Relaxed structures from a DFT study of cyclo[CCCH2CH2CCCH2CH] adsorbed on Rh(211)

They can include metastable forms and reference structures, such as a clean host or a free molecule. Learned potentials proposed many of the starting structures, and made any amorphous part.

A slab (C8H7Rh72), relaxed in rev-vdW-DF2 with the first 36 atoms held:
87
Lattice="10.4379 0 0 -2.0876 10.227 0 0 0 25" pbc="T T F"
Rh 9.394 0.852 6
Rh 7.307 2.557 6
Rh 5.219 4.261 6
Rh 3.131 5.966 6
Rh 1.044 7.67 6
Rh -1.044 9.375 6
Rh 3.479 0 6.778
Rh 1.392 1.704 6.778
Rh -0.696 3.409 6.778
Rh 7.654 5.114 6.778
Rh 5.567 6.818 6.778
Rh 3.479 8.523 6.778
Rh 5.915 0.852 7.556
Rh 3.827 2.557 7.556
Rh 1.74 4.261 7.556
Rh -0.348 5.966 7.556
Rh 8.002 7.67 7.556
Rh 5.915 9.375 7.556
Rh 0 0 8.334
Rh 8.35 1.704 8.334
Rh 6.263 3.409 8.334
Rh 4.175 5.114 8.334
Rh 2.088 6.818 8.334
Rh 0 8.523 8.334
Rh 2.436 0.852 9.112
Rh 0.348 2.557 9.112
Rh 8.698 4.261 9.112
Rh 6.611 5.966 9.112
Rh 4.523 7.67 9.112
Rh 2.436 9.375 9.112
Rh 6.959 0 9.89
Rh 4.871 1.704 9.89
Rh 2.783 3.409 9.89
Rh 0.696 5.114 9.89
Rh -1.392 6.818 9.89
Rh 6.959 8.523 9.89
Rh 9.38 0.846 10.648
Rh -1.055 9.361 10.645
Rh 7.293 2.544 10.666
Rh 5.213 4.249 10.666
Rh 3.13 5.951 10.653
Rh 1.037 7.654 10.652
Rh 1.353 1.682 11.409
Rh 9.728 3.38 11.427
Rh 7.646 5.094 11.407
Rh 5.565 6.812 11.392
Rh 3.466 8.5 11.392
Rh 1.36 10.193 11.399
Rh 5.895 0.87 12.201
Rh 3.837 2.567 12.173
Rh 1.74 4.251 12.184
Rh -0.348 5.967 12.184
Rh 8.006 7.67 12.169
Rh 5.909 9.38 12.184
Rh 8.341 1.692 13.019
Rh 4.2 5.122 13.025
Rh 2.087 6.799 13.024
Rh 0.001 0.007 13.086
Rh 6.257 3.403 13.053
Rh 0.016 8.535 13.128
Rh 2.47 0.853 13.665
Rh 8.689 4.249 13.709
Rh 6.609 5.955 13.723
Rh 4.519 7.644 13.701
Rh 2.482 9.318 13.671
Rh 0.295 2.546 13.835
Rh 2.726 3.426 14.443
Rh 0.649 5.102 14.423
Rh 9.032 6.822 14.44
Rh 6.945 8.502 14.426
Rh 4.827 10.186 14.427
Rh 4.789 1.583 14.559
C -0.704 8.719 15.08
C -1.834 9.609 15.053
C 2.068 1.87 15.555
C 3.121 0.944 15.67
C 0.64 1.804 15.828
H 1.095 7.964 15.945
C -0.016 0.441 16.113
H 9.335 0.62 16.175
C 0.31 8.686 16.217
H 0.239 2.608 16.461
C 1.01 10.029 16.666
H 2.039 9.766 16.953
H 0.304 0.068 17.108
H -0.195 8.272 17.111
H 2.602 0.178 17.577

A slab (C8H7Rh72), relaxed in rev-vdW-DF2 with the first 36 atoms held:
87
Lattice="10.4379 0 0 -2.0876 10.227 0 0 0 25" pbc="T T F"
Rh 9.394 0.852 6
Rh 7.307 2.557 6
Rh 5.219 4.261 6
Rh 3.131 5.966 6
Rh 1.044 7.67 6
Rh -1.044 9.375 6
Rh 3.479 0 6.778
Rh 1.392 1.704 6.778
Rh -0.696 3.409 6.778
Rh 7.654 5.114 6.778
Rh 5.567 6.818 6.778
Rh 3.479 8.523 6.778
Rh 5.915 0.852 7.556
Rh 3.827 2.557 7.556
Rh 1.74 4.261 7.556
Rh -0.348 5.966 7.556
Rh 8.002 7.67 7.556
Rh 5.915 9.375 7.556
Rh 0 0 8.334
Rh 8.35 1.704 8.334
Rh 6.263 3.409 8.334
Rh 4.175 5.114 8.334
Rh 2.088 6.818 8.334
Rh 0 8.523 8.334
Rh 2.436 0.852 9.112
Rh 0.348 2.557 9.112
Rh 8.698 4.261 9.112
Rh 6.611 5.966 9.112
Rh 4.523 7.67 9.112
Rh 2.436 9.375 9.112
Rh 6.959 0 9.89
Rh 4.871 1.704 9.89
Rh 2.783 3.409 9.89
Rh 0.696 5.114 9.89
Rh -1.392 6.818 9.89
Rh 6.959 8.523 9.89
Rh 1.039 7.651 10.634
Rh -1.062 9.376 10.623
Rh 9.378 0.844 10.653
Rh 7.299 2.545 10.666
Rh 5.214 4.243 10.663
Rh 3.122 5.945 10.661
Rh 1.378 1.681 11.42
Rh 9.741 3.394 11.403
Rh 7.65 5.094 11.397
Rh 5.55 6.794 11.401
Rh 3.448 8.486 11.405
Rh 1.368 10.201 11.398
Rh 5.921 0.867 12.179
Rh 3.818 2.516 12.211
Rh 1.743 4.264 12.203
Rh -0.341 5.959 12.175
Rh 7.994 7.669 12.17
Rh 5.901 9.389 12.185
Rh 8.352 1.719 13.035
Rh 6.273 3.404 13.05
Rh 4.175 5.084 13.035
Rh 0.016 8.521 12.955
Rh 8.321 10.225 12.992
Rh 2.115 6.844 13.164
Rh 0.344 2.547 13.715
Rh 8.713 4.261 13.725
Rh 6.637 5.94 13.701
Rh 4.59 7.608 13.681
Rh 2.481 9.405 13.7
Rh 2.338 0.762 13.841
Rh 2.736 3.352 14.433
Rh -1.379 6.859 14.433
Rh 6.955 8.48 14.412
Rh 4.804 1.663 14.514
Rh 0.692 5.158 14.469
Rh 4.878 10.129 14.488
C 0.233 8.133 14.949
C 1.288 7.14 15.086
C 0.05 9.484 15.528
C 3.391 9.308 15.643
C 4.472 0.034 15.715
H -0.994 9.694 15.807
H 4.262 7.356 15.919
C 2.146 7.103 16.348
C 3.446 7.976 16.358
H 2.482 6.068 16.531
C 1.089 10.089 16.482
H 2.798 0.833 16.832
H 1.501 7.378 17.2
H 3.755 8.138 17.409
H 1.245 9.457 17.38
